Relaxed structures: Ni2In3 with Pt on 3 of 8 Ni sites and Pb on 5 of 12 In sites

The cell and atoms relaxed within their starting symmetry. The learned potential PET-MAD chose the sites of any additives.

The crystal (In7Ni5Pb5Pt3), relaxed in r2SCAN:
20
Lattice="7.9108 0.5343 -0.4574 3.5646 6.5949 -0.5184 2.8448 1.6558 7.9912" pbc="T T T"
In 11.427 7.08 -0.959
Pt 5.344 1.822 0.016
In 3.26 3.637 0.543
In 7.008 7.092 0.882
Pt 9.113 2.584 1.05
In 6.709 3.891 1.279
Ni 4.808 5.709 1.52
Pb 10.074 7.464 1.916
Pb 9.464 4.563 3.122
Ni 6.957 5.709 3.23
In 9.333 1.363 3.548
Ni 7.34 3.067 3.814
Pb 4.839 4.26 3.91
Pb 4.235 1.31 5.125
Ni 9.454 3.043 5.516
In 10.919 8.234 5.639
In 7.525 4.88 5.762
Ni 5.328 6.306 5.88
Pb 11.177 5.167 6.374
Pt 8.94 6.968 7.015
